Relaxed crystal structures

Ta6MoFe (I4/mmm), relaxed in revTPSS:
{"group": "I4/mmm", "cell": {"a": 4.475, "c": 13.071}, "sites": [["Ta", "4e", 0, 0, 0.2494], ["Ta", "8g", 0, 0.5, 0.1181], ["Mo", "2a", 0, 0, 0], ["Fe", "2b", 0, 0, 0.5]]}

ZrCo3Si2 (C2/m), relaxed in r2SCAN:
{"group": "C2/m", "cell": {"a": 14.823, "b": 3.671, "c": 8.925, "beta": 108.1}, "sites": [["Zr", "2a", 0, 0, 0], ["Zr", "4i", 0.1548, 0, 0.6933], ["Co", "2d", 0, 0.5, 0.5], ["Co", "4i", 0.046, 0, 0.3343], ["Co", "4i", 0.2145, 0, 0.3939], ["Co", "4i", 0.3213, 0, 0.0283], ["Co", "4i", 0.3788, 0, 0.8046], ["Si", "4i", 0.2014, 0, 0.1358], ["Si", "4i", 0.3615, 0, 0.5479], ["Si", "4i", 0.4644, 0, 0.2236]]}
